Relaxed structures: SrMgZn

In SrMgZn, every Zn atom was replaced by Al, Cu or Ag. Each began in the structure of SrMgZn, and the atoms and the lattice relaxed within its symmetry.

SrMgZn (P4/nmm), relaxed in rev-vdW-DF2 (VASP):
{"group": "P4/nmm", "origin": 2, "cell": {"a": 4.553, "c": 8.017}, "sites": [["Mg", "2a", 0.25, 0.75, 0], ["Sr", "2c", 0.25, 0.25, 0.6547], ["Zn", "2c", 0.25, 0.25, 0.2207]]}

SrMgZn (P4/nmm), relaxed in vdW-DF3-opt2 (Quantum ESPRESSO):
{"group": "P4/nmm", "origin": 2, "cell": {"a": 4.53, "c": 7.977}, "sites": [["Mg", "2a", 0.25, 0.75, 0], ["Sr", "2c", 0.25, 0.25, 0.6542], ["Zn", "2c", 0.25, 0.25, 0.2215]]}

SrMgZn (P4/nmm), relaxed in r2SCAN+SOC (our DFT code):
{"group": "P4/nmm", "origin": 2, "cell": {"a": 4.588, "c": 7.997}, "sites": [["Mg", "2a", 0.25, 0.75, 0], ["Sr", "2c", 0.25, 0.25, 0.6564], ["Zn", "2c", 0.25, 0.25, 0.2164]]}

SrMgZn (P4/nmm), relaxed in HISS (our DFT code):
{"group": "P4/nmm", "origin": 2, "cell": {"a": 4.609, "c": 8.196}, "sites": [["Mg", "2a", 0.25, 0.75, 0], ["Sr", "2c", 0.25, 0.25, 0.6574], ["Zn", "2c", 0.25, 0.25, 0.2187]]}

SrMgZn (P4/nmm), relaxed in HSE06 (our DFT code):
{"group": "P4/nmm", "origin": 2, "cell": {"a": 4.606, "c": 8.188}, "sites": [["Mg", "2a", 0.25, 0.75, 0], ["Sr", "2c", 0.25, 0.25, 0.6572], ["Zn", "2c", 0.25, 0.25, 0.2191]]}

SrMgZn (P4/nmm), relaxed in LDA (SIESTA):
{"group": "P4/nmm", "origin": 2, "cell": {"a": 4.409, "c": 7.856}, "sites": [["Mg", "2a", 0.25, 0.75, 0], ["Sr", "2c", 0.25, 0.25, 0.6527], ["Zn", "2c", 0.25, 0.25, 0.2222]]}

SrMgAl (P4/nmm), relaxed in PBEsol (our DFT code):
{"group": "P4/nmm", "origin": 2, "cell": {"a": 4.658, "c": 7.931}, "sites": [["Al", "2c", 0.25, 0.25, 0.2189], ["Mg", "2a", 0.25, 0.75, 0], ["Sr", "2c", 0.25, 0.25, 0.6616]]}

SrMgAl (P4/nmm), relaxed in rev-vdW-DF2 (VASP):
{"group": "P4/nmm", "origin": 2, "cell": {"a": 4.678, "c": 7.949}, "sites": [["Al", "2c", 0.25, 0.25, 0.2191], ["Mg", "2a", 0.25, 0.75, 0], ["Sr", "2c", 0.25, 0.25, 0.6611]]}

SrMgAl (P4/nmm), relaxed in r2SCAN+SOC (our DFT code):
{"group": "P4/nmm", "origin": 2, "cell": {"a": 4.733, "c": 7.91}, "sites": [["Al", "2c", 0.25, 0.25, 0.2149], ["Mg", "2a", 0.25, 0.75, 0], ["Sr", "2c", 0.25, 0.25, 0.6648]]}

SrMgAl (P4/nmm), relaxed in HISS (our DFT code):
{"group": "P4/nmm", "origin": 2, "cell": {"a": 4.714, "c": 8.038}, "sites": [["Al", "2c", 0.25, 0.25, 0.216], ["Mg", "2a", 0.25, 0.75, 0], ["Sr", "2c", 0.25, 0.25, 0.6637]]}

SrMgAl (P4/nmm), relaxed in HSE06 (our DFT code):
{"group": "P4/nmm", "origin": 2, "cell": {"a": 4.712, "c": 8.026}, "sites": [["Al", "2c", 0.25, 0.25, 0.2161], ["Mg", "2a", 0.25, 0.75, 0], ["Sr", "2c", 0.25, 0.25, 0.663]]}

SrMgAl (P4/nmm), relaxed in LDA (SIESTA):
{"group": "P4/nmm", "origin": 2, "cell": {"a": 4.583, "c": 7.928}, "sites": [["Al", "2c", 0.25, 0.25, 0.223], ["Mg", "2a", 0.25, 0.75, 0], ["Sr", "2c", 0.25, 0.25, 0.6616]]}

SrMgCu (P4/nmm), relaxed in PBEsol (our DFT code):
{"group": "P4/nmm", "origin": 2, "cell": {"a": 4.397, "c": 7.886}, "sites": [["Cu", "2c", 0.25, 0.25, 0.2091], ["Mg", "2a", 0.25, 0.75, 0], ["Sr", "2c", 0.25, 0.25, 0.6563]]}

SrMgCu (P4/nmm), relaxed in rev-vdW-DF2 (VASP):
{"group": "P4/nmm", "origin": 2, "cell": {"a": 4.431, "c": 7.919}, "sites": [["Cu", "2c", 0.25, 0.25, 0.2098], ["Mg", "2a", 0.25, 0.75, 0], ["Sr", "2c", 0.25, 0.25, 0.6558]]}

SrMgCu (P4/nmm), relaxed in r2SCAN+SOC (our DFT code):
{"group": "P4/nmm", "origin": 2, "cell": {"a": 4.481, "c": 7.873}, "sites": [["Cu", "2c", 0.25, 0.25, 0.2033], ["Mg", "2a", 0.25, 0.75, 0], ["Sr", "2c", 0.25, 0.25, 0.6581]]}

SrMgCu (P4/nmm), relaxed in HISS (our DFT code):
{"group": "P4/nmm", "origin": 2, "cell": {"a": 4.506, "c": 8.161}, "sites": [["Cu", "2c", 0.25, 0.25, 0.2041], ["Mg", "2a", 0.25, 0.75, 0], ["Sr", "2c", 0.25, 0.25, 0.6589]]}

SrMgCu (P4/nmm), relaxed in HSE06 (our DFT code):
{"group": "P4/nmm", "origin": 2, "cell": {"a": 4.493, "c": 8.136}, "sites": [["Cu", "2c", 0.25, 0.25, 0.2049], ["Mg", "2a", 0.25, 0.75, 0], ["Sr", "2c", 0.25, 0.25, 0.6586]]}

SrMgCu (P4/nmm), relaxed in LDA (SIESTA):
{"group": "P4/nmm", "origin": 2, "cell": {"a": 4.337, "c": 7.603}, "sites": [["Cu", "2c", 0.25, 0.25, 0.2083], ["Mg", "2a", 0.25, 0.75, 0], ["Sr", "2c", 0.25, 0.25, 0.6546]]}

SrMgAg (P4/nmm), relaxed in PBEsol (our DFT code):
{"group": "P4/nmm", "origin": 2, "cell": {"a": 4.568, "c": 7.934}, "sites": [["Ag", "2c", 0.25, 0.25, 0.2143], ["Mg", "2a", 0.25, 0.75, 0], ["Sr", "2c", 0.25, 0.25, 0.655]]}

SrMgAg (P4/nmm), relaxed in rev-vdW-DF2 (VASP):
{"group": "P4/nmm", "origin": 2, "cell": {"a": 4.591, "c": 7.973}, "sites": [["Ag", "2c", 0.25, 0.25, 0.2154], ["Mg", "2a", 0.25, 0.75, 0], ["Sr", "2c", 0.25, 0.25, 0.6547]]}

SrMgAg (P4/nmm), relaxed in vdW-DF3-opt2 (Quantum ESPRESSO):
{"group": "P4/nmm", "origin": 2, "cell": {"a": 4.58, "c": 7.973}, "sites": [["Ag", "2c", 0.25, 0.25, 0.2164], ["Mg", "2a", 0.25, 0.75, 0], ["Sr", "2c", 0.25, 0.25, 0.6545]]}

SrMgAg (P4/nmm), relaxed in r2SCAN+SOC (our DFT code):
{"group": "P4/nmm", "origin": 2, "cell": {"a": 4.639, "c": 7.966}, "sites": [["Ag", "2c", 0.25, 0.25, 0.2103], ["Mg", "2a", 0.25, 0.75, 0], ["Sr", "2c", 0.25, 0.25, 0.6567]]}

SrMgAg (P4/nmm), relaxed in HISS (our DFT code):
{"group": "P4/nmm", "origin": 2, "cell": {"a": 4.656, "c": 8.21}, "sites": [["Ag", "2c", 0.25, 0.25, 0.212], ["Mg", "2a", 0.25, 0.75, 0], ["Sr", "2c", 0.25, 0.25, 0.6564]]}

SrMgAg (P4/nmm), relaxed in HSE06 (our DFT code):
{"group": "P4/nmm", "origin": 2, "cell": {"a": 4.642, "c": 8.186}, "sites": [["Ag", "2c", 0.25, 0.25, 0.2123], ["Mg", "2a", 0.25, 0.75, 0], ["Sr", "2c", 0.25, 0.25, 0.6561]]}

SrMgAg (P4/nmm), relaxed in LDA (SIESTA):
{"group": "P4/nmm", "origin": 2, "cell": {"a": 4.484, "c": 7.727}, "sites": [["Ag", "2c", 0.25, 0.25, 0.2136], ["Mg", "2a", 0.25, 0.75, 0], ["Sr", "2c", 0.25, 0.25, 0.6542]]}

SrMgAg (P4/nmm), held on the lattice of SrMgZn, relaxed in r2SCAN (our DFT code):
{"group": "P4/nmm", "origin": 2, "cell": {"a": 4.588, "c": 8.001}, "sites": [["Ag", "2c", 0.25, 0.25, 0.2126], ["Mg", "2a", 0.25, 0.75, 0], ["Sr", "2c", 0.25, 0.25, 0.656]]}

SrMgAg (P4/nmm), held on the lattice of SrMgZn, relaxed in PBEsol (our DFT code):
{"group": "P4/nmm", "origin": 2, "cell": {"a": 4.526, "c": 7.97}, "sites": [["Ag", "2c", 0.25, 0.25, 0.2158], ["Mg", "2a", 0.25, 0.75, 0], ["Sr", "2c", 0.25, 0.25, 0.6545]]}

SrMgAg (P4/nmm), held on the lattice of SrMgZn, relaxed in rev-vdW-DF2 (VASP):
{"group": "P4/nmm", "origin": 2, "cell": {"a": 4.553, "c": 8.017}, "sites": [["Ag", "2c", 0.25, 0.25, 0.2167], ["Mg", "2a", 0.25, 0.75, 0], ["Sr", "2c", 0.25, 0.25, 0.6543]]}

SrMgAg (P4/nmm), held on the lattice of SrMgZn, relaxed in r2SCAN+SOC (our DFT code):
{"group": "P4/nmm", "origin": 2, "cell": {"a": 4.588, "c": 7.997}, "sites": [["Ag", "2c", 0.25, 0.25, 0.2124], ["Mg", "2a", 0.25, 0.75, 0], ["Sr", "2c", 0.25, 0.25, 0.656]]}

SrMgAg (P4/nmm), held on the lattice of SrMgZn, relaxed in HISS (our DFT code):
{"group": "P4/nmm", "origin": 2, "cell": {"a": 4.609, "c": 8.196}, "sites": [["Ag", "2c", 0.25, 0.25, 0.2135], ["Mg", "2a", 0.25, 0.75, 0], ["Sr", "2c", 0.25, 0.25, 0.6555]]}

SrMgAg (P4/nmm), held on the lattice of SrMgZn, relaxed in HSE06 (our DFT code):
{"group": "P4/nmm", "origin": 2, "cell": {"a": 4.606, "c": 8.187}, "sites": [["Ag", "2c", 0.25, 0.25, 0.2134], ["Mg", "2a", 0.25, 0.75, 0], ["Sr", "2c", 0.25, 0.25, 0.6555]]}

SrMgAg (P4/nmm), held on the lattice of SrMgZn, relaxed in LDA (SIESTA):
{"group": "P4/nmm", "origin": 2, "cell": {"a": 4.409, "c": 7.857}, "sites": [["Ag", "2c", 0.25, 0.25, 0.216], ["Mg", "2a", 0.25, 0.75, 0], ["Sr", "2c", 0.25, 0.25, 0.6531]]}
